Relaxed surfaces of CuInAl4S8 (F-43m)

Miller indices refer to the conventional cell with roughly a = 10.1 Å. A slab's termination, or an adsorbate's site, needn't be the most stable one. Unless it was free, the lattice is the bulk crystal's, which may come from another functional.

A (100) slab (24 Al, 6 Cu, 6 In and 48 S atoms), relaxed in r2SCAN with the first 30 atoms held:
84
Lattice="7.1486 0 0 0 14.2972 0 0 0 29.5045" pbc="T T F"
Cu 3.574 3.574 12.225
Cu 3.574 10.723 12.225
S 0 1.58 13.342
S 0 5.568 13.342
S 0 8.729 13.342
S 0 12.717 13.342
Al 1.884 0 13.557
Al 5.264 0 13.557
S 3.574 1.683 13.562
S 3.574 5.466 13.562
Al 1.884 7.149 13.557
Al 5.264 7.149 13.557
S 3.574 8.831 13.562
S 3.574 12.614 13.562
In 0 3.574 14.752
In 0 10.723 14.752
S 1.891 0 15.942
S 5.257 0 15.942
Al 3.574 1.69 15.947
Al 3.574 5.459 15.947
S 1.891 7.149 15.942
S 5.257 7.149 15.942
Al 3.574 8.839 15.947
Al 3.574 12.607 15.947
S 1.994 3.574 16.162
S 5.155 3.574 16.162
S 1.994 10.723 16.162
S 5.155 10.723 16.162
Cu 0 0 17.28
Cu 0 7.149 17.28
Cu 0 0 8.121
S 3.574 2.095 8.139
S 3.574 5.129 8.104
S 3.574 9.167 8.101
S 3.574 12.202 8.137
S 0 2.077 8.421
S 0 12.22 8.418
S 0 5.194 8.503
S 0 9.104 8.499
Al 1.823 3.656 8.726
Al 5.325 3.656 8.726
Al 1.824 10.642 8.723
Al 5.325 10.642 8.723
In 3.574 0 9.46
In 3.574 7.149 9.516
Al 0 1.868 10.896
Al 0 5.311 10.859
Al 0 8.986 10.853
Al 0 12.43 10.891
S 1.604 -0.001 11.028
S 5.544 -0.001 11.028
S 1.671 3.573 10.999
S 5.478 3.573 10.999
S 1.67 10.724 10.997
S 5.478 10.724 10.997
S 1.617 7.15 11.066
S 5.532 7.15 11.066
S 3.574 1.962 18.438
S 3.574 5.184 18.438
S 0 1.905 18.502
S 0 5.243 18.501
S 0 9.052 18.514
S 3.574 9.112 18.474
S 3.574 12.336 18.473
S 0 12.394 18.515
Al 1.722 10.723 18.605
Al 5.426 10.723 18.605
Al 1.726 3.574 18.656
Al 5.423 3.574 18.656
In 3.574 0.041 20.017
In 3.574 7.108 20.015
Al 0 1.873 20.784
Al 0 5.275 20.783
Al 0 8.779 20.775
Al 0 12.667 20.776
S 1.636 3.574 21.021
S 5.513 3.574 21.021
S 1.499 10.723 21.055
S 5.649 10.723 21.055
S 1.521 0.04 21.389
S 5.628 0.04 21.389
S 1.521 7.109 21.388
S 5.628 7.109 21.388
Cu 3.574 10.724 21.383

A (110) slab (12 Al, 3 Cu, 3 In and 24 S atoms), relaxed in r2SCAN:
42
Lattice="7.1486 0 0 0 10.1097 0 0 0 25.4766" pbc="T T F"
S 0 5.916 7
S 0 1.586 7.486
Al 0 3.903 7.896
In 0 7.519 8.878
S 1.952 9.078 9.043
S 5.197 9.078 9.043
Al 1.492 1.218 9.321
Al 5.657 1.218 9.321
S 1.758 3.62 9.309
S 5.39 3.62 9.309
Cu 3.574 4.777 9.729
S 3.574 1.129 10.639
Al 3.574 8.835 10.886
S 0 1.377 11.038
Al 0 3.785 10.975
S 0 6.227 11.104
S 3.574 6.477 11.076
In 3.574 2.459 12.738
S 1.629 3.988 12.738
S 5.519 3.988 12.738
Al 1.842 6.504 12.738
Al 5.306 6.504 12.738
S 1.955 8.832 12.738
S 5.194 8.832 12.738
Cu 0 9.934 12.738
S 0 1.377 14.438
S 0 6.227 14.373
S 3.574 6.477 14.401
Al 0 3.785 14.502
Al 3.574 8.835 14.591
S 3.574 1.129 14.837
Cu 3.574 4.777 15.748
Al 1.492 1.218 16.156
Al 5.657 1.218 16.156
S 1.758 3.62 16.168
S 5.39 3.62 16.168
S 1.952 9.078 16.433
S 5.197 9.078 16.433
In 0 7.519 16.599
Al 0 3.903 17.58
S 0 1.586 17.99
S 0 5.916 18.476

A (100) slab (12 Al, 3 Cu, 3 In and 24 S atoms), relaxed in r2SCAN with the first 14 atoms held:
42
Lattice="7.1486 0 0 0 7.1486 0 0 0 28.387" pbc="T T F"
Cu 3.574 3.574 12.225
S 1.58 0 13.342
S 5.568 0 13.342
Al 0 1.884 13.557
S 1.683 3.574 13.562
S 5.466 3.574 13.562
Al 0 5.264 13.557
In 3.574 0 14.752
S 0 1.891 15.942
Al 1.69 3.574 15.947
Al 5.459 3.574 15.947
S 0 5.257 15.942
S 3.574 1.994 16.162
S 3.574 5.155 16.162
Cu 0 0 8.134
S 2.037 3.574 8.076
S 5.111 3.574 8.076
S 2.075 0 8.423
S 5.074 0 8.423
Al 3.574 1.885 8.706
Al 3.574 5.263 8.706
In 0 3.574 9.514
Al 1.864 0 10.952
Al 5.285 0 10.952
S 0 1.595 11.004
S 3.574 1.683 10.964
S 3.574 5.466 10.964
S 0 5.553 11.004
Cu 0 0 17.243
S 1.954 3.574 18.419
S 5.194 3.574 18.419
S 1.914 0 18.474
S 5.235 0 18.474
Al 3.574 1.732 18.705
Al 3.574 5.417 18.705
In 0 3.574 20.05
Al 1.815 0 20.769
Al 5.333 0 20.769
S 3.574 1.621 21.019
S 3.574 5.527 21.019
S 0 1.495 21.343
S 0 5.653 21.343

A (210) slab (20 Al, 5 Cu, 5 In and 40 S atoms), relaxed in r2SCAN with the first 29 atoms held:
70
Lattice="10.1097 0 0 -5.0548 11.3029 0 0 0 27.1657" pbc="T T F"
In 2.527 1.13 11.322
S -1.117 5.021 11.691
S 1.337 10.837 11.854
Al 3.722 10.83 11.857
Al 1.332 5.117 11.98
S 3.717 5.119 11.986
S -3.937 10.542 11.953
Cu 0 9.042 12.453
Al 6.387 1.665 12.925
S 8.772 1.662 12.919
Al 3.722 7.255 13.048
S 6.172 7.543 12.952
S 1.337 7.248 13.051
S 3.937 1.761 13.214
In -2.527 5.651 13.583
S 3.937 9.542 13.952
Al 3.722 4.048 14.117
S 1.337 4.055 14.115
S 6.172 3.76 14.213
Al -3.722 9.638 14.24
S -1.337 9.64 14.247
Cu 0 2.261 14.713
S 6.172 0.761 15.213
Al 1.332 6.186 15.186
S 3.717 6.184 15.179
S 1.337 0.466 15.311
Al 3.722 0.473 15.309
S -1.117 6.282 15.475
In 2.527 10.173 15.843
S 4.249 7.27 6.993
S -1.499 7.466 7.484
Al 6.286 7.509 7.83
S 1.117 9.894 8.257
S -3.528 9.644 8.54
Al -1.138 9.568 8.741
Cu 5.032 11.02 8.712
In 2.619 7.875 8.764
S 3.958 0.59 9.282
S 8.571 0.805 9.621
S 1.078 6.085 9.604
S 6.544 6.29 9.734
Al -1.159 6.597 9.677
Al 6.216 0.429 9.785
S 1.081 3.017 10.607
S 6.466 2.71 10.735
Cu 5.405 4.632 10.677
Al -3.749 8.482 10.757
S -1.359 8.564 10.792
S 3.93 8.568 10.846
Al -1.21 2.73 10.966
S 8.724 2.716 16.346
S 3.903 2.771 16.251
Al -1.209 8.69 16.274
S -3.619 8.577 16.423
Al 6.334 2.765 16.476
Cu 5.441 6.638 16.49
S 1.088 8.27 16.51
Al -3.77 10.887 17.398
Al -1.177 4.639 17.525
S 6.549 4.973 17.459
S 1.057 5.174 17.543
S -1.404 10.682 17.472
S 4.006 10.664 17.821
Al 8.818 1.66 18.396
In 2.596 3.354 18.412
S 6.428 1.504 18.469
S 1.047 1.393 18.881
Al 6.26 3.591 19.298
S -1.541 3.709 19.691
S 4.238 3.984 20.134

A (311) slab (16 Al, 4 Cu, 4 In and 32 S atoms), relaxed in r2SCAN with the first 21 atoms held:
56
Lattice="7.1486 0 0 -3.5743 11.8546 0 0 0 26.5327" pbc="T T F"
S 1.58 1.679 11.543
S 5.568 1.679 11.543
S 3.574 7.67 11.653
S 0 7.669 11.896
Cu 3.574 5.388 12.057
Al -1.884 9.19 12.375
Al 1.884 9.19 12.375
Al 0 3.292 12.541
In 3.574 1.078 12.819
S 3.574 10.714 13.088
S 0 10.527 13.244
S 1.683 4.818 13.266
S 5.466 4.818 13.266
Al 0 6.349 13.982
S -1.58 8.145 14.591
S 1.58 8.145 14.591
S 0 2.281 14.701
S 3.574 2.28 14.944
Cu 0 0 15.105
Al 1.69 3.801 15.424
Al 5.459 3.801 15.424
S 5.065 4.018 7.111
Al 4.027 5.509 8.329
S 2.26 7.103 8.257
S -1.768 7.346 8.442
S 3.465 1.28 8.474
S -0.038 1.236 8.703
Al 5.257 2.717 8.998
Al 1.811 2.531 9.436
Al 3.666 8.521 9.548
Cu 0.012 11.18 9.483
In 0.26 6.532 9.643
S 0.035 4.127 10.12
S 3.534 4.184 10.098
S 1.906 10.149 10.15
S -1.947 10.268 10.2
Al 3.499 11.844 10.767
Al 0.038 9.645 15.613
In 3.567 7.848 16.063
S -0.008 5.312 16.158
S -1.655 11.241 16.2
S 1.684 11.326 16.245
S 3.534 5.289 16.278
Al 3.576 0.912 17.018
S 1.817 2.485 17.452
S 0.278 8.622 17.792
S 5.028 2.883 17.873
Cu 0.735 6.412 18.073
Al 3.089 4.179 18.217
S 3.685 8.899 18.323
Al 1.754 10.39 18.333
Al -2.002 10.71 18.374
S -0.079 11.688 19.176
In 0.055 2.584 19.275
S 3.432 11.798 19.458
S 1.604 5.051 19.642

A (311) slab (16 Al, 4 Cu, 4 In and 32 S atoms), relaxed in r2SCAN with the first 21 atoms held:
56
Lattice="7.1486 0 0 -3.5743 11.8546 0 0 0 26.5327" pbc="T T F"
S 1.58 1.679 11.543
S 5.568 1.679 11.543
S 3.574 7.67 11.653
S 0 7.669 11.896
Cu 3.574 5.388 12.057
Al -1.884 9.19 12.375
Al 1.884 9.19 12.375
Al 0 3.292 12.541
In 3.574 1.078 12.819
S 3.574 10.714 13.088
S 0 10.527 13.244
S 1.683 4.818 13.266
S 5.466 4.818 13.266
Al 0 6.349 13.982
S -1.58 8.145 14.591
S 1.58 8.145 14.591
S 0 2.281 14.701
S 3.574 2.28 14.944
Cu 0 0 15.105
Al 1.69 3.801 15.424
Al 5.459 3.801 15.424
S 5.024 3.993 7.119
Al 4.008 5.506 8.336
S 2.25 7.102 8.261
S -1.779 7.337 8.435
S 3.483 1.275 8.494
S -0.032 1.233 8.702
Al 5.267 2.711 9.028
Al 1.811 2.524 9.436
Al 3.66 8.523 9.548
Cu 0.002 11.158 9.479
In 0.248 6.536 9.648
S 0.032 4.126 10.111
S 3.527 4.182 10.106
S 1.91 10.153 10.146
S -1.948 10.261 10.197
Al 3.502 11.84 10.771
Al 0.04 9.652 15.618
In 3.568 7.839 16.062
S -0.003 5.318 16.154
S -1.655 11.246 16.198
S 1.678 11.331 16.242
S 3.541 5.282 16.252
Al 3.572 0.927 17.031
S 1.805 2.496 17.462
S 0.281 8.628 17.787
S 5.04 2.88 17.854
Cu 0.767 6.425 18.058
Al 3.109 4.179 18.204
S 3.689 8.888 18.311
Al 1.761 10.395 18.332
Al -2.009 10.71 18.371
S -0.085 11.686 19.174
In 0.058 2.594 19.34
S 3.422 11.775 19.456
S 1.68 5.119 19.629
